Relaxed structures: Fd-3m La2Zr2O7(110) on Pn-3m Cu2O(110)

1 cell of La2Zr2O7(110) on 3 of Cu2O(110), with [1-10] along [1-11]; the film is strained by −3.7% and −3.7% in the plane and +3.2% along its normal. The learned potential PET-MAD placed the film on the substrate, for up to three pairs of terminations. DFT then relaxed up to 6 Å on each side of the interface, with the rest of the substrate held and the rest of the film rigid, and the same atoms of each slab alone.

The interface (96 Cu, 20 La, 118 O and 20 Zr atoms), relaxed in r2SCAN+rVV10:
254
Lattice="4.2398 5.996 0 -8.4796 5.996 0 0 0 57.6" pbc="T T F"
Cu -2.422 3.002 7.095
Cu 1.818 3.002 7.095
Cu -2.422 8.998 7.095
O -4.191 3.002 7.748
O 0.049 3.002 7.748
O -4.191 8.998 7.748
O -6.235 6.001 7.777
O -1.995 6.001 7.777
O 2.245 6.001 7.777
Cu -0.877 1.411 7.906
Cu -5.115 4.595 7.91
Cu -0.875 4.595 7.91
Cu -5.117 7.407 7.906
Cu -0.877 7.407 7.906
Cu -5.115 10.591 7.91
Cu -7.337 6.001 9.224
Cu -3.097 6.001 9.224
Cu 1.143 6.001 9.224
Cu -3.316 2.997 9.411
Cu 0.923 2.997 9.411
Cu -3.316 8.993 9.411
O -8.429 6.001 10.724
O -4.189 6.001 10.724
O 0.05 6.001 10.724
Cu -1 1.518 10.767
O -2.087 3.004 10.791
Cu -5.236 4.486 10.762
Cu -0.996 4.486 10.762
Cu -5.24 7.514 10.767
Cu -1 7.514 10.767
O -6.327 9 10.791
O -2.087 9 10.791
Cu -5.236 10.482 10.762
Cu -3.18 2.998 12.246
Cu 1.06 2.998 12.246
Cu -7.42 5.996 12.246
Cu -3.18 5.996 12.246
Cu 1.06 5.996 12.246
Cu -3.18 8.994 12.246
Cu -1.06 1.499 13.745
O -4.24 2.998 13.745
O 0 2.998 13.745
Cu -5.3 4.497 13.745
Cu -1.06 4.497 13.745
Cu 3.18 4.497 13.745
O -6.36 5.996 13.745
O -2.12 5.996 13.745
O 2.12 5.996 13.745
Cu -5.3 7.495 13.745
Cu -1.06 7.495 13.745
O -4.24 8.994 13.745
Cu -3.18 2.998 15.244
Cu 1.06 2.998 15.244
Cu -7.42 5.996 15.244
Cu -3.18 5.996 15.244
Cu 1.06 5.996 15.244
Cu -3.18 8.994 15.244
O 0 0 16.743
Cu -1.06 1.499 16.743
O -2.12 2.998 16.743
O 2.12 2.998 16.743
Cu -5.3 4.497 16.743
Cu -1.06 4.497 16.743
Cu 3.18 4.497 16.743
O -4.24 5.996 16.743
O 0 5.996 16.743
Cu -5.3 7.495 16.743
Cu -1.06 7.495 16.743
O -2.12 8.994 16.743
Cu -3.18 2.998 18.242
Cu 1.06 2.998 18.242
Cu -7.42 5.996 18.242
Cu -3.18 5.996 18.242
Cu 1.06 5.996 18.242
Cu -3.18 8.994 18.242
Cu -1.06 1.499 19.741
O -4.24 2.998 19.741
O 0 2.998 19.741
Cu -5.3 4.497 19.741
Cu -1.06 4.497 19.741
Cu 3.18 4.497 19.741
O -6.36 5.996 19.741
O -2.12 5.996 19.741
O 2.12 5.996 19.741
Cu -5.3 7.495 19.741
Cu -1.06 7.495 19.741
O -4.24 8.994 19.741
Cu -3.18 2.998 21.24
Cu 1.06 2.998 21.24
Cu -7.42 5.996 21.24
Cu -3.18 5.996 21.24
Cu 1.06 5.996 21.24
Cu -3.18 8.994 21.24
O 0 0 22.739
Cu -1.06 1.499 22.739
O -2.12 2.998 22.739
O 2.12 2.998 22.739
Cu -5.3 4.497 22.739
Cu -1.06 4.497 22.739
Cu 3.18 4.497 22.739
O -4.24 5.996 22.739
O 0 5.996 22.739
Cu -5.3 7.495 22.739
Cu -1.06 7.495 22.739
O -2.12 8.994 22.739
Cu -3.18 2.998 24.238
Cu 1.06 2.998 24.238
Cu -7.42 5.996 24.238
Cu -3.18 5.996 24.238
Cu 1.06 5.996 24.238
Cu -3.18 8.994 24.238
Cu -1.081 4.571 25.641
O 2.239 5.928 25.636
Cu -5.227 10.382 25.621
Cu -1.056 1.508 25.721
O -0.053 3.049 25.699
O -2.114 6.096 25.695
Cu -1.023 7.594 25.656
O -4.146 3.068 25.786
Cu -5.267 4.536 25.776
O -6.429 5.97 25.8
Cu -5.25 7.39 25.753
O -4.159 8.878 25.78
Cu 0.93 6.035 26.927
Cu 1.112 2.777 27.087
Cu -7.657 5.935 27.198
Cu -2.993 9.125 27.226
Cu -3.19 2.978 27.389
Cu -2.932 6.117 27.36
O -0.487 5.997 28.138
Cu -5.355 10.19 28.178
Cu -1.431 1.458 28.479
Cu -4.759 7.372 28.527
Cu -1.084 7.712 28.476
O -6.176 8.546 28.452
Cu -1.38 4.407 28.589
O 3.855 5.845 28.599
O -1.77 9.401 28.617
Cu -4.598 4.683 28.67
O -2.395 2.97 29.075
O -3.522 6.152 29.166
Cu 0.703 5.591 29.42
Cu -2.331 10.516 29.972
O -0.301 1.804 30.483
O 1.77 5.036 30.722
Zr 3.728 5.778 30.776
Cu -2.703 5.873 30.821
La -6.569 8.507 30.783
O -6.919 5.954 31.133
O -4.355 9.766 31.217
La -1.716 2.99 31.829
O -4.752 7.254 32.184
O -1.99 5.438 32.478
O -1.719 9.609 32.59
O 0.566 3.342 32.661
La 0.649 5.735 32.744
O 3.136 6.27 32.693
O 0.727 7.984 32.656
Zr -5.709 5.593 32.78
Zr -3.537 8.749 32.778
O -6.936 6.269 34.18
O -4.593 9.622 34.223
O -4.529 5.16 34.39
O -2.681 7.794 34.409
Zr -2.544 5.729 34.604
Zr 3.767 5.722 34.596
La -0.304 8.686 34.592
La 1.456 2.768 34.702
O -0.584 6.176 34.949
O -2.272 3.758 34.969
O 1.833 5.216 34.958
O -0.567 1.601 35.208
Zr -1.501 2.726 36.599
O 0.287 3.714 36.599
La -5.741 5.725 36.6
Zr 0.619 5.726 36.599
O -3.225 6.187 36.601
O 0.949 7.739 36.603
O -5.782 8.006 36.601
La -3.62 8.721 36.6
O -1.459 9.443 36.6
O -4.014 11.256 36.599
O -0.628 1.748 38.24
O -2.371 3.708 38.237
O 1.832 5.236 38.239
O -0.59 6.216 38.243
La 1.678 2.728 38.566
Zr -2.558 5.725 38.567
Zr 3.799 5.725 38.565
La -0.44 8.724 38.567
O -4.527 5.241 38.896
O -6.951 6.215 38.893
O -2.748 7.745 38.895
O -4.492 9.703 38.895
La -1.5 2.725 40.534
O 0.66 3.447 40.535
O -1.894 5.26 40.533
Zr -5.741 5.726 40.533
La 0.619 5.725 40.534
O 3.134 6.187 40.535
O -5.411 7.739 40.537
O 0.578 8.006 40.535
Zr -3.621 8.722 40.532
O -1.833 9.71 40.532
O -4.528 5.236 42.173
O -6.95 6.216 42.177
O -2.748 7.744 42.174
O -4.491 9.704 42.172
La 1.68 2.728 42.501
Zr -2.561 5.725 42.499
Zr 3.802 5.725 42.501
La -0.442 8.724 42.5
O -0.628 1.749 42.829
O -2.372 3.707 42.829
O 1.833 5.241 42.83
O -0.592 6.215 42.827
Zr -1.501 2.726 44.467
O 0.287 3.714 44.467
La -5.741 5.725 44.468
Zr 0.619 5.726 44.467
O -3.225 6.187 44.469
O 0.949 7.739 44.471
O -5.782 8.006 44.469
La -3.62 8.721 44.468
O -1.459 9.443 44.469
O -4.014 11.256 44.468
O -0.619 1.729 46.064
O -2.347 3.728 46.058
O 1.855 5.23 46.071
O -0.606 6.191 46.06
La 1.548 2.817 46.321
Zr 3.781 5.74 46.397
Zr -2.542 5.711 46.534
La -0.39 8.69 46.496
O -4.549 5.198 46.743
O -2.724 7.778 46.739
O -6.954 6.295 46.84
O -4.561 9.679 46.837
O 3.092 6.233 48.324
O -1.749 5.154 48.379
Zr -5.808 5.667 48.358
O 0.678 7.932 48.364
Zr -3.586 8.807 48.354
La -1.515 2.793 48.506
O 0.906 3.268 48.458
La 0.56 5.714 48.487
O -1.773 9.667 48.524
O -4.725 7.258 48.951
O -7.024 6.16 49.918
O -4.454 9.792 49.915
Zr 3.624 5.853 50.174
La 1.846 2.619 50.36
O -0.549 1.873 50.547
O 1.744 5.109 50.537

The strained slab of Fd-3m La2Zr2O7(110) alone (20 La, 70 O and 20 Zr atoms), relaxed in r2SCAN+rVV10:
110
Lattice="4.2398 5.996 0 -8.4796 5.996 0 0 0 33.6" pbc="T T F"
O -0.502 1.867 6.782
O 1.788 5.102 6.786
La -6.601 8.611 6.973
Zr 3.662 5.848 7.146
O -6.98 6.16 7.405
O -4.418 9.78 7.407
O -4.691 7.257 8.369
La -1.477 2.783 8.822
La 0.602 5.717 8.834
O -1.742 9.668 8.794
O 0.92 3.287 8.877
O -1.717 5.155 8.954
Zr -5.763 5.662 8.966
O 3.131 6.226 8.996
O 0.707 7.936 8.95
Zr -3.544 8.798 8.968
O -6.915 6.302 10.479
O -4.532 9.673 10.481
O -4.516 5.191 10.587
O -2.687 7.78 10.591
Zr -2.505 5.71 10.799
La -0.354 8.688 10.841
Zr 3.821 5.736 10.933
La 1.599 2.808 11.007
O -0.584 1.724 11.261
O -2.314 3.721 11.266
O 1.893 5.23 11.257
O -0.567 6.195 11.266
Zr -1.462 2.724 12.864
O 0.326 3.712 12.864
La -5.702 5.723 12.865
Zr 0.658 5.724 12.865
O -3.187 6.184 12.866
O 0.987 7.737 12.869
O -5.743 8.004 12.867
La -3.581 8.719 12.866
O -1.421 9.441 12.866
O -3.975 11.253 12.865
O -0.59 1.746 14.506
O -2.332 3.705 14.503
O 1.87 5.233 14.505
O -0.552 6.213 14.509
La 1.717 2.726 14.832
Zr -2.519 5.722 14.833
Zr 3.838 5.723 14.831
La -0.401 8.722 14.833
O -4.488 5.238 15.162
O -6.913 6.212 15.159
O -2.709 7.742 15.161
O -4.453 9.7 15.16
La -1.461 2.723 16.8
O 0.699 3.445 16.8
O -1.855 5.257 16.799
Zr -5.702 5.724 16.799
La 0.658 5.723 16.799
O 3.173 6.184 16.8
O -5.372 7.737 16.803
O 0.617 8.004 16.8
Zr -3.582 8.72 16.798
O -1.794 9.708 16.798
O -4.489 5.233 18.439
O -6.911 6.213 18.443
O -2.709 7.742 18.44
O -4.452 9.701 18.437
La 1.719 2.726 18.767
Zr -2.522 5.723 18.765
Zr 3.841 5.722 18.767
La -0.403 8.722 18.766
O -0.589 1.746 19.095
O -2.333 3.704 19.094
O 1.872 5.238 19.096
O -0.553 6.212 19.093
Zr -1.462 2.724 20.732
O 0.326 3.712 20.732
La -5.702 5.723 20.733
Zr 0.658 5.724 20.733
O -3.187 6.184 20.734
O 0.987 7.737 20.737
O -5.743 8.004 20.735
La -3.581 8.719 20.734
O -1.421 9.441 20.734
O -3.975 11.253 20.733
O -0.58 1.726 22.33
O -2.308 3.726 22.324
O 1.893 5.227 22.336
O -0.567 6.189 22.325
La 1.587 2.815 22.587
Zr 3.82 5.738 22.662
Zr -2.504 5.708 22.8
La -0.352 8.687 22.762
O -4.51 5.195 23.009
O -2.685 7.775 23.005
O -6.915 6.293 23.106
O -4.522 9.677 23.102
O -1.71 5.152 24.645
Zr -5.769 5.665 24.624
O 3.131 6.231 24.59
O 0.717 7.929 24.63
Zr -3.547 8.805 24.62
O 0.945 3.266 24.724
La -1.476 2.791 24.772
La 0.599 5.712 24.753
O -1.734 9.665 24.79
O -4.686 7.255 25.217
O -6.985 6.158 26.183
O -4.415 9.789 26.18
Zr 3.662 5.851 26.439
La -6.595 8.613 26.626
O -0.51 1.871 26.813
O 1.783 5.107 26.802
